Relaxed structures from a DFT study of these cases:
- a 2-atom Co cluster on TiN(111), with a full layer of O in the places of the next N
- a single Co adatom on TiN(111), with a full layer of O in the places of the next N
- a 3-atom Co cluster on TiN(111), with a full layer of O in the places of the next N
- a 4-atom Co cluster on TiN(111), with a full layer of O in the places of the next N
- a 5-atom Co cluster on TiN(111), with a full layer of O in the places of the next N
- a 6-atom Co cluster on TiN(111), with a full layer of O in the places of the next N

They can include metastable forms and reference structures, such as a clean host or a free molecule. Learned potentials proposed many of the starting structures, and made any amorphous part.

A slab (Co3N36O24Ti48, net moment 6.9 μB), relaxed in r2SCAN+rVV10 with the first 48 atoms held:
111
Lattice="10.3475 0 0 -5.1737 8.9612 0 0 0 27.7" pbc="T T F"
O 1.725 0 2
O 6.898 0 2
O -0.862 1.494 2
O 4.311 1.494 2
O 1.725 2.987 2
O 6.898 2.987 2
O -0.862 4.481 2
O 4.311 4.481 2
O -3.449 5.974 2
O 1.725 5.974 2
O -0.862 7.468 2
O 4.311 7.468 2
Ti 3.449 0 2.95
Ti 8.623 0 2.95
Ti 0.862 1.494 2.95
Ti 6.036 1.494 2.95
Ti -1.725 2.987 2.95
Ti 3.449 2.987 2.95
Ti 0.862 4.481 2.95
Ti 6.036 4.481 2.95
Ti -1.725 5.974 2.95
Ti 3.449 5.974 2.95
Ti -4.312 7.468 2.95
Ti 0.862 7.468 2.95
N 0 0 4.17
N 5.174 0 4.17
N 2.587 1.494 4.17
N 7.761 1.494 4.17
N 0 2.987 4.17
N 5.174 2.987 4.17
N -2.587 4.481 4.17
N 2.587 4.481 4.17
N 0 5.974 4.17
N 5.174 5.974 4.17
N -2.587 7.468 4.17
N 2.587 7.468 4.17
Ti 1.725 0 5.389
Ti 6.898 0 5.389
Ti -0.862 1.494 5.389
Ti 4.311 1.494 5.389
Ti 1.725 2.987 5.389
Ti 6.898 2.987 5.389
Ti -0.862 4.481 5.389
Ti 4.311 4.481 5.389
Ti -3.449 5.974 5.389
Ti 1.725 5.974 5.389
Ti -0.862 7.468 5.389
Ti 4.311 7.468 5.389
N 3.447 0.002 6.609
N 0.857 1.495 6.612
N 6.033 1.489 6.609
N 3.446 2.989 6.611
N 8.62 2.985 6.607
N 0.865 4.482 6.612
N 6.034 4.48 6.605
N -1.72 5.976 6.604
N 3.452 5.974 6.612
N -4.314 7.471 6.607
N 0.868 7.465 6.613
N 3.445 8.958 6.614
Ti 2.58 1.497 7.82
Ti 7.756 1.497 7.822
Ti -0.009 2.995 7.822
Ti 5.172 2.983 7.819
Ti -2.588 4.488 7.812
Ti 2.584 4.487 7.838
Ti -0.005 5.975 7.829
Ti 5.181 5.979 7.83
Ti -2.587 7.461 7.817
Ti -0.003 8.952 7.825
Ti 5.171 8.959 7.835
Ti 2.589 7.455 7.85
N 6.901 2.971 9.045
N -0.861 4.474 9.05
N 6.892 5.982 9.04
N 1.722 0.013 9.053
N -0.859 1.487 9.065
N 4.319 1.507 9.06
N 1.725 2.983 9.068
N 4.304 4.479 9.059
N 1.724 5.975 9.081
N -0.851 7.478 9.05
N 4.303 7.465 9.073
N 1.723 8.958 9.075
Ti 3.456 0.027 10.245
Ti 6.034 4.457 10.193
Ti -1.727 5.99 10.165
Ti 6.015 7.491 10.239
Ti 0.855 1.516 10.325
Ti 6.032 1.474 10.325
Ti 3.46 2.99 10.321
Ti 8.629 2.958 10.255
Ti 0.892 4.481 10.277
Ti 3.462 5.978 10.31
Ti 0.867 7.457 10.309
Ti 3.45 8.954 10.317
O 2.584 1.5 11.245
O 7.753 1.495 11.243
O 0.007 0.011 11.251
O -0.02 3.006 11.262
O 5.186 2.992 11.251
O 7.762 4.449 11.325
O 2.597 4.473 11.255
O 5.24 5.946 11.346
O -2.587 7.538 11.287
O 2.589 7.463 11.259
O -0.015 8.959 11.251
O -0.046 5.939 11.352
Co -1.326 5.321 12.754
Co 6.556 5.381 12.755
Co -2.514 7.221 13.201

A slab (Co3N36O24Ti48, net moment 7 μB), relaxed in r2SCAN+rVV10 with the first 48 atoms held:
111
Lattice="10.3475 0 0 -5.1737 8.9612 0 0 0 27.7" pbc="T T F"
O 1.725 0 2
O 6.898 0 2
O -0.862 1.494 2
O 4.311 1.494 2
O 1.725 2.987 2
O 6.898 2.987 2
O -0.862 4.481 2
O 4.311 4.481 2
O -3.449 5.974 2
O 1.725 5.974 2
O -0.862 7.468 2
O 4.311 7.468 2
Ti 3.449 0 2.95
Ti 8.623 0 2.95
Ti 0.862 1.494 2.95
Ti 6.036 1.494 2.95
Ti -1.725 2.987 2.95
Ti 3.449 2.987 2.95
Ti 0.862 4.481 2.95
Ti 6.036 4.481 2.95
Ti -1.725 5.974 2.95
Ti 3.449 5.974 2.95
Ti -4.312 7.468 2.95
Ti 0.862 7.468 2.95
N 0 0 4.17
N 5.174 0 4.17
N 2.587 1.494 4.17
N 7.761 1.494 4.17
N 0 2.987 4.17
N 5.174 2.987 4.17
N -2.587 4.481 4.17
N 2.587 4.481 4.17
N 0 5.974 4.17
N 5.174 5.974 4.17
N -2.587 7.468 4.17
N 2.587 7.468 4.17
Ti 1.725 0 5.389
Ti 6.898 0 5.389
Ti -0.862 1.494 5.389
Ti 4.311 1.494 5.389
Ti 1.725 2.987 5.389
Ti 6.898 2.987 5.389
Ti -0.862 4.481 5.389
Ti 4.311 4.481 5.389
Ti -3.449 5.974 5.389
Ti 1.725 5.974 5.389
Ti -0.862 7.468 5.389
Ti 4.311 7.468 5.389
N 0.865 1.494 6.612
N 6.039 1.488 6.605
N -1.718 2.986 6.609
N 3.445 2.988 6.605
N 0.859 4.483 6.612
N 6.036 4.485 6.605
N -1.726 5.972 6.612
N 3.446 5.979 6.614
N -4.312 7.471 6.612
N 0.859 7.461 6.612
N -1.727 8.955 6.609
N 3.456 8.96 6.612
Ti 0.007 0.005 7.842
Ti 2.597 1.49 7.822
Ti 7.761 1.49 7.814
Ti 0.008 2.985 7.844
Ti 5.174 2.986 7.796
Ti 2.586 4.476 7.822
Ti 7.757 4.469 7.821
Ti -0.009 5.97 7.842
Ti 5.177 5.972 7.822
Ti -2.59 7.459 7.845
Ti 2.578 7.482 7.832
Ti 0.002 8.959 7.815
N 4.306 1.493 9.035
N 6.902 2.992 9.035
N 4.305 4.492 9.043
N 1.716 0.001 9.07
N -0.854 1.485 9.07
N 1.72 2.988 9.066
N -0.86 4.488 9.07
N -3.448 5.978 9.066
N 1.72 5.978 9.074
N -0.859 7.456 9.07
N 4.31 7.473 9.074
N 1.734 8.946 9.056
Ti 6.048 1.474 10.147
Ti -1.678 2.99 10.246
Ti 3.419 3.014 10.227
Ti 6.029 4.522 10.229
Ti -1.75 8.923 10.245
Ti 8.63 0.019 10.317
Ti 0.891 1.494 10.312
Ti 0.862 4.489 10.325
Ti -1.737 5.951 10.312
Ti 3.436 6 10.315
Ti 0.843 7.472 10.316
Ti 6.031 7.475 10.324
O 2.596 4.486 11.239
O 5.165 5.968 11.239
O 2.579 7.481 11.247
O 0.006 0.003 11.259
O 5.152 0.033 11.303
O 2.709 1.494 11.341
O 7.742 1.529 11.304
O 0.012 2.988 11.253
O 5.162 3.007 11.276
O 7.699 4.375 11.339
O -0.006 5.97 11.258
O -2.594 7.457 11.253
Co 4.554 1.509 12.57
Co 6.758 2.777 12.573
Co 5.726 2.013 14.453

A slab (Co3N36O24Ti48, net moment 7 μB), relaxed in r2SCAN+rVV10 with the first 48 atoms held:
111
Lattice="10.3475 0 0 -5.1737 8.9612 0 0 0 27.7" pbc="T T F"
O 1.725 0 2
O 6.898 0 2
O -0.862 1.494 2
O 4.311 1.494 2
O 1.725 2.987 2
O 6.898 2.987 2
O -0.862 4.481 2
O 4.311 4.481 2
O -3.449 5.974 2
O 1.725 5.974 2
O -0.862 7.468 2
O 4.311 7.468 2
Ti 3.449 0 2.95
Ti 8.623 0 2.95
Ti 0.862 1.494 2.95
Ti 6.036 1.494 2.95
Ti -1.725 2.987 2.95
Ti 3.449 2.987 2.95
Ti 0.862 4.481 2.95
Ti 6.036 4.481 2.95
Ti -1.725 5.974 2.95
Ti 3.449 5.974 2.95
Ti -4.312 7.468 2.95
Ti 0.862 7.468 2.95
N 0 0 4.17
N 5.174 0 4.17
N 2.587 1.494 4.17
N 7.761 1.494 4.17
N 0 2.987 4.17
N 5.174 2.987 4.17
N -2.587 4.481 4.17
N 2.587 4.481 4.17
N 0 5.974 4.17
N 5.174 5.974 4.17
N -2.587 7.468 4.17
N 2.587 7.468 4.17
Ti 1.725 0 5.389
Ti 6.898 0 5.389
Ti -0.862 1.494 5.389
Ti 4.311 1.494 5.389
Ti 1.725 2.987 5.389
Ti 6.898 2.987 5.389
Ti -0.862 4.481 5.389
Ti 4.311 4.481 5.389
Ti -3.449 5.974 5.389
Ti 1.725 5.974 5.389
Ti -0.862 7.468 5.389
Ti 4.311 7.468 5.389
N 3.45 0.004 6.605
N 8.62 0.003 6.612
N 0.859 1.498 6.614
N 6.034 1.492 6.612
N 3.448 2.99 6.612
N 8.62 2.98 6.612
N 0.87 4.48 6.612
N 6.033 4.475 6.609
N -1.722 5.97 6.605
N 3.451 5.975 6.612
N 0.869 7.467 6.609
N 6.032 7.469 6.605
Ti 2.589 1.491 7.823
Ti 7.752 1.491 7.84
Ti -0.008 3.001 7.832
Ti 5.171 2.98 7.843
Ti -2.584 4.48 7.814
Ti 2.593 4.486 7.842
Ti 0 5.971 7.814
Ti 5.183 5.972 7.822
Ti -2.587 7.467 7.796
Ti 2.594 7.466 7.844
Ti -0.003 8.951 7.822
Ti 5.173 8.957 7.823
N 1.718 0.011 9.044
N 6.893 5.974 9.034
N -0.858 7.473 9.035
N 6.901 0.009 9.07
N 4.313 1.498 9.066
N 9.482 1.497 9.074
N 1.724 2.992 9.074
N 6.902 2.976 9.069
N -0.853 4.465 9.056
N 4.303 4.483 9.069
N 1.732 5.966 9.071
N 4.307 7.469 9.066
Ti -1.713 5.954 10.147
Ti 3.444 0.041 10.231
Ti 6.01 4.441 10.243
Ti 0.91 7.472 10.247
Ti 6.007 7.496 10.226
Ti 8.623 0.008 10.323
Ti 0.849 1.519 10.316
Ti 6.022 1.468 10.313
Ti 3.444 2.994 10.322
Ti 8.604 2.99 10.315
Ti 0.87 4.5 10.315
Ti 3.479 5.974 10.313
O 0.01 0.005 11.238
O 2.578 1.488 11.238
O -0.009 3.001 11.247
O 7.755 1.491 11.258
O 5.168 2.978 11.252
O 2.593 4.484 11.258
O 7.738 4.514 11.302
O -0.021 6.011 11.306
O 5.296 5.975 11.341
O -2.595 7.486 11.28
O 2.599 7.469 11.253
O -0.061 8.859 11.334
Co -3.218 5.982 12.566
Co -1.014 7.223 12.589
Co -2.06 6.48 14.463

A slab (Co3N36O24Ti48, net moment 5.8 μB), relaxed in r2SCAN+rVV10 with the first 48 atoms held:
111
Lattice="10.3475 0 0 -5.1737 8.9612 0 0 0 27.7" pbc="T T F"
O 1.725 0 2
O 6.898 0 2
O -0.862 1.494 2
O 4.311 1.494 2
O 1.725 2.987 2
O 6.898 2.987 2
O -0.862 4.481 2
O 4.311 4.481 2
O -3.449 5.974 2
O 1.725 5.974 2
O -0.862 7.468 2
O 4.311 7.468 2
Ti 3.449 0 2.95
Ti 8.623 0 2.95
Ti 0.862 1.494 2.95
Ti 6.036 1.494 2.95
Ti -1.725 2.987 2.95
Ti 3.449 2.987 2.95
Ti 0.862 4.481 2.95
Ti 6.036 4.481 2.95
Ti -1.725 5.974 2.95
Ti 3.449 5.974 2.95
Ti -4.312 7.468 2.95
Ti 0.862 7.468 2.95
N 0 0 4.17
N 5.174 0 4.17
N 2.587 1.494 4.17
N 7.761 1.494 4.17
N 0 2.987 4.17
N 5.174 2.987 4.17
N -2.587 4.481 4.17
N 2.587 4.481 4.17
N 0 5.974 4.17
N 5.174 5.974 4.17
N -2.587 7.468 4.17
N 2.587 7.468 4.17
Ti 1.725 0 5.389
Ti 6.898 0 5.389
Ti -0.862 1.494 5.389
Ti 4.311 1.494 5.389
Ti 1.725 2.987 5.389
Ti 6.898 2.987 5.389
Ti -0.862 4.481 5.389
Ti 4.311 4.481 5.389
Ti -3.449 5.974 5.389
Ti 1.725 5.974 5.389
Ti -0.862 7.468 5.389
Ti 4.311 7.468 5.389
N 3.45 0.002 6.61
N 8.624 0.002 6.611
N 0.863 1.491 6.61
N 6.033 1.497 6.609
N 3.447 2.988 6.61
N 8.62 2.986 6.61
N 0.86 4.476 6.609
N 6.037 4.483 6.61
N -1.723 5.972 6.61
N 3.45 5.972 6.611
N -4.307 7.468 6.609
N 0.86 7.467 6.611
Ti 5.179 0.003 7.824
Ti 2.586 1.493 7.836
Ti 7.754 1.489 7.824
Ti -0.004 2.982 7.821
Ti 5.17 2.991 7.821
Ti 2.58 4.484 7.825
Ti 7.76 4.479 7.836
Ti 0.005 5.97 7.824
Ti 5.174 5.981 7.824
Ti -2.582 7.467 7.82
Ti 2.586 7.467 7.81
Ti 5.173 8.953 7.824
N 6.894 0.005 9.042
N 1.721 5.969 9.042
N 4.318 7.467 9.042
N 1.739 0.004 9.07
N -0.863 1.493 9.06
N 4.3 1.504 9.07
N 1.721 2.972 9.07
N 6.894 3.002 9.07
N -0.873 4.471 9.07
N 4.311 4.481 9.061
N -3.435 5.97 9.071
N -0.862 7.468 9.062
Ti 8.636 0.023 10.212
Ti 3.462 5.953 10.214
Ti 0.836 7.468 10.214
Ti 3.46 0.008 10.319
Ti 0.864 1.48 10.317
Ti 6.014 1.532 10.252
Ti 3.436 2.993 10.316
Ti 8.61 2.981 10.315
Ti 0.84 4.442 10.252
Ti 6.037 4.494 10.317
Ti -1.714 5.965 10.318
Ti -4.267 7.468 10.253
O -0.012 2.967 11.245
O 5.162 3.006 11.246
O -2.565 7.468 11.247
O 5.22 0.021 11.311
O 2.586 1.494 11.254
O 7.718 1.462 11.309
O 2.546 4.511 11.309
O 7.76 4.48 11.254
O 0.046 5.954 11.311
O 5.168 6.025 11.311
O 5.167 8.909 11.311
Co 1.875 6.236 12.249
Co 1.876 8.699 12.25
Co 4.007 7.468 12.251
O 2.584 7.467 13.448

A slab (Co3N36O24Ti48, net moment 6.7 μB), relaxed in RPBE with the first 48 atoms held:
111
Lattice="10.3475 0 0 -5.1737 8.9612 0 0 0 27.7" pbc="T T F"
O 1.725 0 2
O 6.898 0 2
O -0.862 1.494 2
O 4.311 1.494 2
O 1.725 2.987 2
O 6.898 2.987 2
O -0.862 4.481 2
O 4.311 4.481 2
O -3.449 5.974 2
O 1.725 5.974 2
O -0.862 7.468 2
O 4.311 7.468 2
Ti 3.449 0 2.95
Ti 8.623 0 2.95
Ti 0.862 1.494 2.95
Ti 6.036 1.494 2.95
Ti -1.725 2.987 2.95
Ti 3.449 2.987 2.95
Ti 0.862 4.481 2.95
Ti 6.036 4.481 2.95
Ti -1.725 5.974 2.95
Ti 3.449 5.974 2.95
Ti -4.312 7.468 2.95
Ti 0.862 7.468 2.95
N 0 0 4.17
N 5.174 0 4.17
N 2.587 1.494 4.17
N 7.761 1.494 4.17
N 0 2.987 4.17
N 5.174 2.987 4.17
N -2.587 4.481 4.17
N 2.587 4.481 4.17
N 0 5.974 4.17
N 5.174 5.974 4.17
N -2.587 7.468 4.17
N 2.587 7.468 4.17
Ti 1.725 0 5.389
Ti 6.898 0 5.389
Ti -0.862 1.494 5.389
Ti 4.311 1.494 5.389
Ti 1.725 2.987 5.389
Ti 6.898 2.987 5.389
Ti -0.862 4.481 5.389
Ti 4.311 4.481 5.389
Ti -3.449 5.974 5.389
Ti 1.725 5.974 5.389
Ti -0.862 7.468 5.389
Ti 4.311 7.468 5.389
N 3.45 0 6.644
N 8.619 0.001 6.643
N 0.864 1.497 6.643
N 6.038 1.491 6.643
N -1.725 2.987 6.639
N 3.455 2.988 6.642
N 0.863 4.478 6.642
N 6.038 4.484 6.643
N -1.728 5.974 6.642
N 3.449 5.975 6.643
N -4.314 7.474 6.642
N 0.859 7.462 6.642
Ti -0.005 0.011 7.88
Ti 2.587 1.5 7.877
Ti 7.765 1.504 7.887
Ti -0.011 2.987 7.881
Ti 5.185 2.987 7.88
Ti -2.58 4.472 7.884
Ti 2.589 4.477 7.876
Ti -0.007 5.964 7.88
Ti 5.178 5.978 7.877
Ti -2.592 7.464 7.878
Ti 2.581 7.47 7.881
Ti 0.006 8.958 7.881
N -0.86 1.492 9.133
N 4.302 1.494 9.134
N 1.73 2.987 9.131
N 6.895 2.988 9.133
N -0.861 4.483 9.132
N 4.302 4.482 9.133
N -3.451 5.979 9.133
N 1.729 5.981 9.133
N -0.859 7.475 9.135
N 4.316 7.461 9.134
N -3.444 8.955 9.134
N 1.722 8.958 9.135
Ti 0.874 1.477 10.348
Ti 6.017 1.489 10.348
Ti -1.722 2.989 10.299
Ti 0.877 4.499 10.34
Ti 6.018 4.484 10.342
Ti 3.455 8.942 10.345
Ti 3.451 -0.001 10.408
Ti 3.464 2.986 10.415
Ti -1.714 5.996 10.352
Ti 3.449 5.975 10.413
Ti 0.857 7.46 10.408
Ti 6.028 7.477 10.413
O 0 0.005 11.371
O 2.592 1.498 11.37
O 5.177 2.988 11.37
O 2.594 4.478 11.37
O -0.003 5.97 11.37
O 5.172 5.981 11.37
O -2.593 7.472 11.37
O 2.583 7.462 11.372
O -0.002 8.956 11.371
O 7.74 1.46 11.474
O 0.045 2.988 11.468
O 7.736 4.516 11.472
Co 7.959 1.918 13.327
Co -0.34 3.008 13.343
Co 7.913 4.061 13.331

A slab (Co3N36O24Ti48, net moment 6.7 μB), relaxed in RPBE with the first 48 atoms held:
111
Lattice="10.3475 0 0 -5.1737 8.9612 0 0 0 27.7" pbc="T T F"
O 1.725 0 2
O 6.898 0 2
O -0.862 1.494 2
O 4.311 1.494 2
O 1.725 2.987 2
O 6.898 2.987 2
O -0.862 4.481 2
O 4.311 4.481 2
O -3.449 5.974 2
O 1.725 5.974 2
O -0.862 7.468 2
O 4.311 7.468 2
Ti 3.449 0 2.95
Ti 8.623 0 2.95
Ti 0.862 1.494 2.95
Ti 6.036 1.494 2.95
Ti -1.725 2.987 2.95
Ti 3.449 2.987 2.95
Ti 0.862 4.481 2.95
Ti 6.036 4.481 2.95
Ti -1.725 5.974 2.95
Ti 3.449 5.974 2.95
Ti -4.312 7.468 2.95
Ti 0.862 7.468 2.95
N 0 0 4.17
N 5.174 0 4.17
N 2.587 1.494 4.17
N 7.761 1.494 4.17
N 0 2.987 4.17
N 5.174 2.987 4.17
N -2.587 4.481 4.17
N 2.587 4.481 4.17
N 0 5.974 4.17
N 5.174 5.974 4.17
N -2.587 7.468 4.17
N 2.587 7.468 4.17
Ti 1.725 0 5.389
Ti 6.898 0 5.389
Ti -0.862 1.494 5.389
Ti 4.311 1.494 5.389
Ti 1.725 2.987 5.389
Ti 6.898 2.987 5.389
Ti -0.862 4.481 5.389
Ti 4.311 4.481 5.389
Ti -3.449 5.974 5.389
Ti 1.725 5.974 5.389
Ti -0.862 7.468 5.389
Ti 4.311 7.468 5.389
N 3.447 0 6.637
N 8.626 0.001 6.645
N 0.864 1.493 6.644
N 6.04 1.494 6.634
N -1.719 2.984 6.645
N 3.447 2.988 6.639
N 0.862 4.478 6.648
N 6.034 4.483 6.64
N -1.726 5.972 6.641
N 3.444 5.976 6.647
N 0.861 7.464 6.64
N 6.029 7.47 6.645
Ti -0.003 0.009 7.899
Ti 5.177 0.004 7.864
Ti 2.588 1.495 7.877
Ti 7.756 1.49 7.877
Ti 0.001 2.976 7.899
Ti 5.173 2.984 7.865
Ti 2.593 4.471 7.889
Ti 7.761 4.472 7.871
Ti -0.004 5.972 7.878
Ti 5.17 5.968 7.877
Ti -2.592 7.466 7.872
Ti 2.58 7.476 7.886
N 1.705 0 9.129
N 4.302 1.499 9.104
N 6.907 2.996 9.113
N -0.858 4.482 9.142
N 4.311 4.489 9.134
N -3.447 5.981 9.132
N 1.724 5.973 9.145
N -0.86 7.449 9.115
N 4.306 7.471 9.149
N 1.731 8.948 9.126
N -0.86 1.492 9.157
N 1.727 2.984 9.152
Ti 6.035 1.483 10.248
Ti -1.742 8.928 10.275
Ti 8.624 0.022 10.403
Ti 0.885 1.497 10.415
Ti -1.705 2.989 10.371
Ti 3.455 3.002 10.355
Ti 0.868 4.482 10.415
Ti 6.032 4.497 10.352
Ti -1.739 5.955 10.414
Ti 3.443 5.995 10.419
Ti -4.315 7.477 10.41
Ti 0.857 7.468 10.386
O 0.005 0 11.383
O 0.009 2.988 11.379
O 5.224 2.998 11.426
O 2.595 4.484 11.369
O 7.749 4.474 11.375
O -0.01 5.974 11.366
O 5.172 5.977 11.363
O -2.586 7.465 11.361
O 2.571 7.473 11.373
O -0.046 8.954 11.408
O 2.673 1.468 11.487
O 7.701 1.536 11.49
Co 4.16 0.999 12.881
Co 6.314 2.079 12.912
Co 5.225 1.453 14.729

A slab (Co4N36O24Ti48, net moment 8.7 μB), relaxed in r2SCAN+rVV10 with the first 48 atoms held:
112
Lattice="10.3475 0 0 -5.1737 8.9612 0 0 0 27.7" pbc="T T F"
O 1.725 0 2
O 6.898 0 2
O -0.862 1.494 2
O 4.311 1.494 2
O 1.725 2.987 2
O 6.898 2.987 2
O -0.862 4.481 2
O 4.311 4.481 2
O -3.449 5.974 2
O 1.725 5.974 2
O -0.862 7.468 2
O 4.311 7.468 2
Ti 3.449 0 2.95
Ti 8.623 0 2.95
Ti 0.862 1.494 2.95
Ti 6.036 1.494 2.95
Ti -1.725 2.987 2.95
Ti 3.449 2.987 2.95
Ti 0.862 4.481 2.95
Ti 6.036 4.481 2.95
Ti -1.725 5.974 2.95
Ti 3.449 5.974 2.95
Ti -4.312 7.468 2.95
Ti 0.862 7.468 2.95
N 0 0 4.17
N 5.174 0 4.17
N 2.587 1.494 4.17
N 7.761 1.494 4.17
N 0 2.987 4.17
N 5.174 2.987 4.17
N -2.587 4.481 4.17
N 2.587 4.481 4.17
N 0 5.974 4.17
N 5.174 5.974 4.17
N -2.587 7.468 4.17
N 2.587 7.468 4.17
Ti 1.725 0 5.389
Ti 6.898 0 5.389
Ti -0.862 1.494 5.389
Ti 4.311 1.494 5.389
Ti 1.725 2.987 5.389
Ti 6.898 2.987 5.389
Ti -0.862 4.481 5.389
Ti 4.311 4.481 5.389
Ti -3.449 5.974 5.389
Ti 1.725 5.974 5.389
Ti -0.862 7.468 5.389
Ti 4.311 7.468 5.389
N 8.621 0.006 6.616
N 0.866 1.493 6.614
N 6.033 1.488 6.612
N -1.717 2.985 6.609
N 3.445 2.981 6.612
N 0.869 4.481 6.614
N 6.033 4.481 6.608
N -1.717 5.977 6.61
N 3.445 5.982 6.613
N -4.315 7.476 6.612
N 0.865 7.47 6.614
N -1.726 8.957 6.616
Ti 10.342 0.006 7.849
Ti 7.751 1.507 7.833
Ti 0.009 2.987 7.841
Ti 5.173 2.984 7.817
Ti -2.585 4.481 7.812
Ti 2.609 4.481 7.834
Ti 0.01 5.974 7.839
Ti 5.172 5.979 7.815
Ti -2.596 7.455 7.829
Ti 2.59 1.482 7.852
Ti 2.588 7.481 7.852
Ti -0.005 8.958 7.852
N 6.903 2.976 9.039
N 4.298 4.482 9.045
N -3.445 5.987 9.038
N 1.724 0 9.077
N 6.898 0 9.077
N -0.858 1.489 9.072
N 4.301 1.485 9.071
N 1.725 2.985 9.074
N -0.843 4.483 9.051
N 1.725 5.978 9.074
N -0.859 7.473 9.071
N 4.303 7.477 9.071
Ti 6.038 4.483 10.117
Ti 6.015 1.461 10.248
Ti -1.677 2.993 10.229
Ti -1.672 5.979 10.232
Ti 8.614 0.028 10.317
Ti 0.862 1.501 10.336
Ti 3.421 2.966 10.276
Ti 0.888 4.485 10.31
Ti 3.421 6 10.279
Ti -4.331 7.511 10.254
Ti 0.867 7.474 10.335
Ti -1.729 8.949 10.317
O 10.344 0 11.265
O 2.584 1.484 11.264
O -0.001 2.99 11.255
O 5.18 3.017 11.346
O 2.647 4.48 11.284
O 7.758 4.481 11.274
O 5.181 5.943 11.345
O -0.002 5.969 11.256
O 2.587 7.473 11.264
O -0.006 8.956 11.266
O 7.718 1.579 11.365
O -2.633 7.377 11.364
Co 6.969 3.013 12.608
Co -3.379 5.943 12.611
Co 5.109 4.48 12.761
Co 6.789 4.476 14.389

A slab (Co4N36O24Ti48, net moment 8.5 μB), relaxed in r2SCAN+rVV10 with the first 48 atoms held:
112
Lattice="10.3475 0 0 -5.1737 8.9612 0 0 0 27.7" pbc="T T F"
O 1.725 0 2
O 6.898 0 2
O -0.862 1.494 2
O 4.311 1.494 2
O 1.725 2.987 2
O 6.898 2.987 2
O -0.862 4.481 2
O 4.311 4.481 2
O -3.449 5.974 2
O 1.725 5.974 2
O -0.862 7.468 2
O 4.311 7.468 2
Ti 3.449 0 2.95
Ti 8.623 0 2.95
Ti 0.862 1.494 2.95
Ti 6.036 1.494 2.95
Ti -1.725 2.987 2.95
Ti 3.449 2.987 2.95
Ti 0.862 4.481 2.95
Ti 6.036 4.481 2.95
Ti -1.725 5.974 2.95
Ti 3.449 5.974 2.95
Ti -4.312 7.468 2.95
Ti 0.862 7.468 2.95
N 0 0 4.17
N 5.174 0 4.17
N 2.587 1.494 4.17
N 7.761 1.494 4.17
N 0 2.987 4.17
N 5.174 2.987 4.17
N -2.587 4.481 4.17
N 2.587 4.481 4.17
N 0 5.974 4.17
N 5.174 5.974 4.17
N -2.587 7.468 4.17
N 2.587 7.468 4.17
Ti 1.725 0 5.389
Ti 6.898 0 5.389
Ti -0.862 1.494 5.389
Ti 4.311 1.494 5.389
Ti 1.725 2.987 5.389
Ti 6.898 2.987 5.389
Ti -0.862 4.481 5.389
Ti 4.311 4.481 5.389
Ti -3.449 5.974 5.389
Ti 1.725 5.974 5.389
Ti -0.862 7.468 5.389
Ti 4.311 7.468 5.389
N 3.454 0.002 6.61
N 0.863 1.491 6.611
N 6.039 1.496 6.611
N 3.451 2.988 6.61
N 8.62 2.987 6.611
N 0.859 4.474 6.61
N 6.035 4.486 6.61
N -1.725 5.976 6.61
N 3.445 5.973 6.61
N -4.311 7.472 6.611
N 0.863 7.464 6.61
N 3.447 8.958 6.609
Ti 10.335 0.005 7.836
Ti 2.588 1.494 7.828
Ti 7.771 1.486 7.836
Ti -0.007 2.976 7.829
Ti 5.178 2.991 7.823
Ti -2.587 4.481 7.828
Ti 2.578 4.479 7.827
Ti 0.002 5.966 7.827
Ti 5.167 5.983 7.822
Ti -2.586 7.473 7.823
Ti 2.587 7.468 7.835
Ti 0.01 8.96 7.822
N -0.859 1.499 9.062
N 4.299 1.493 9.061
N 1.732 2.994 9.06
N 6.89 2.993 9.056
N -0.86 4.49 9.06
N 4.314 4.475 9.063
N -3.443 5.963 9.061
N 1.728 5.979 9.058
N -0.869 7.467 9.063
N 4.313 7.462 9.059
N -3.44 8.957 9.056
N 1.719 8.96 9.06
Ti 8.624 0.002 10.207
Ti 0.886 1.491 10.223
Ti 8.608 3.006 10.223
Ti 3.454 0.004 10.323
Ti 6.005 1.492 10.251
Ti 3.447 2.991 10.324
Ti 0.879 4.51 10.265
Ti 6.037 4.487 10.323
Ti -1.72 5.974 10.324
Ti 3.462 5.952 10.263
Ti 6.05 7.44 10.251
Ti 0.837 7.467 10.263
O 5.175 0.002 11.25
O 5.173 2.993 11.246
O 5.175 5.976 11.25
O -2.581 7.47 11.246
O 2.593 1.493 11.252
O 7.716 1.522 11.31
O 0.013 3.01 11.336
O -2.59 4.486 11.252
O 2.586 4.475 11.252
O -0.004 5.971 11.252
O 2.569 7.437 11.343
O -5.127 8.937 11.31
Co -0.266 2.529 13.121
Co 2.832 7.894 13.139
Co 9.994 0.18 13.153
Co 8.091 1.278 13.153
